Relaxed surfaces of SF6 (Im-3m)

Miller indices refer to the conventional cell with roughly a = 5.7 Å. A slab's termination, or an adsorbate's site, needn't be the most stable one. Unless it was free, the lattice is the bulk crystal's, which may come from another functional.

A (110) slab (24 F and 4 S atoms), relaxed in r2SCAN+rVV10:
28
Lattice="4.9414 0 0 -1.6471 4.6588 0 0 0 27.9283" pbc="T T F"
F 2.557 1.686 6.787
F 0.737 2.973 6.787
F 0.74 1.046 7.9
S 1.647 2.329 7.899
F 2.555 3.613 7.9
F 2.555 1.687 9.011
F 0.739 2.971 9.011
F 4.033 0.642 10.833
F -0.739 4.017 10.833
S 0 0 11.945
F 0.908 1.284 11.945
F 2.386 3.375 11.945
F 4.033 0.642 13.057
F -0.739 4.017 13.057
F 2.555 1.687 14.871
F 0.739 2.971 14.871
F 0.739 1.045 15.983
S 1.647 2.329 15.983
F 2.555 3.613 15.983
F 2.555 1.687 17.095
F 0.739 2.971 17.095
F 4.033 0.642 18.917
F -0.739 4.017 18.917
S 0 0 20.03
F 0.907 1.283 20.028
F 2.387 3.375 20.028
F 4.032 0.643 21.141
F -0.737 4.016 21.141

A (111) slab (42 F and 7 S atoms), relaxed in r2SCAN+rVV10:
49
Lattice="8.0692 0 0 4.0346 6.9882 0 0 0 25.299" pbc="T T F"
F 8.069 3.373 6.769
F 6.956 5.302 6.769
F 9.183 5.302 6.769
S 8.069 4.659 7.677
F 1.114 0.643 8.304
F 6.955 0.643 8.304
F 4.035 5.702 8.304
F 6.958 4.017 8.586
F 9.181 4.017 8.586
F 8.069 5.942 8.586
S 0 0 9.211
F 4.035 1.045 10.119
F 8.069 1.285 10.121
F 2.922 2.972 10.119
F 5.147 2.972 10.119
F 5.147 6.346 10.121
F 10.991 6.346 10.121
S 4.035 2.329 11.027
F 8.069 3.374 11.741
F 6.956 5.301 11.741
F 9.182 5.301 11.741
F 2.923 1.687 11.935
F 5.146 1.687 11.935
F 4.035 3.613 11.935
S 8.069 4.659 12.649
F 1.112 0.642 13.364
F 6.957 0.642 13.364
F 4.035 5.704 13.364
F 6.956 4.016 13.558
F 9.182 4.016 13.558
F 8.069 5.944 13.558
S 0 0 14.272
F 4.035 1.045 15.178
F 8.069 1.285 15.18
F 2.922 2.972 15.178
F 5.147 2.972 15.178
F 5.147 6.346 15.18
F 10.991 6.346 15.18
S 4.035 2.329 16.088
F 8.069 3.375 16.713
F 6.958 5.301 16.713
F 9.181 5.301 16.713
F 2.921 1.686 16.995
F 5.148 1.686 16.995
F 4.035 3.616 16.995
S 8.069 4.659 17.622
F 6.956 4.016 18.53
F 9.183 4.016 18.53
F 8.069 5.944 18.53

A (100) slab (24 F and 4 S atoms), relaxed in r2SCAN+rVV10:
28
Lattice="5.7058 0 0 0 5.7058 0 0 0 25.3045" pbc="T T F"
F 0 0 6.96
S 0 0 8.534
F 1.572 0 8.535
F 4.134 0 8.535
F 0 1.572 8.535
F 0 4.134 8.535
F 2.853 2.853 9.47
F 0 0 10.107
F 2.853 1.281 11.046
F 1.281 2.853 11.046
S 2.853 2.853 11.045
F 4.425 2.853 11.046
F 2.853 4.425 11.046
F 2.853 2.853 12.619
F 0 0 12.686
S 0 0 14.26
F 1.572 0 14.259
F 4.134 0 14.259
F 0 1.572 14.259
F 0 4.134 14.259
F 2.853 2.853 15.197
F 0 0 15.835
F 2.853 1.281 16.77
F 1.281 2.853 16.77
S 2.853 2.853 16.771
F 4.425 2.853 16.77
F 2.853 4.425 16.77
F 2.853 2.853 18.344

A (310) slab (36 F and 6 S atoms), relaxed in r2SCAN+rVV10:
42
Lattice="5.7058 0 0 -2.8529 9.0217 0 0 0 25.6061" pbc="T T F"
F 2.853 7.55 7.076
F 2.853 5.616 8.178
F 0 4.292 8.611
F -1.282 7.132 8.594
F 1.282 7.132 8.594
S 2.853 7.134 8.593
F 2.853 8.652 9.009
F 0 2.294 9.6
S 0 3.786 10.102
F 1.57 3.786 10.099
F 4.136 3.786 10.099
F 2.853 6.72 10.113
F 2.853 0.207 10.185
F 0 5.276 10.61
F 0 3.281 11.594
F 2.853 1.824 11.712
F 1.281 0.25 11.758
S 2.853 0.251 11.758
F 4.425 0.25 11.758
F 0 7.699 11.805
F 2.853 5.113 12.276
F 2.853 0.3 13.33
F -1.281 5.163 13.848
F 1.281 5.163 13.848
S 2.853 5.162 13.848
F 2.853 6.736 13.801
F 2.853 3.589 13.894
F 0 2.132 14.012
F 0 0.137 14.996
F 2.853 5.206 15.421
S 0 1.627 15.504
F 1.57 1.627 15.507
F 4.136 1.627 15.507
F 0 7.715 15.493
F 0 3.119 16.006
F 0 5.783 16.597
F 0 1.121 16.995
F -1.571 7.303 17.012
S 0 7.301 17.013
F 1.571 7.303 17.012
F 0 8.819 17.428
F 0 6.885 18.53
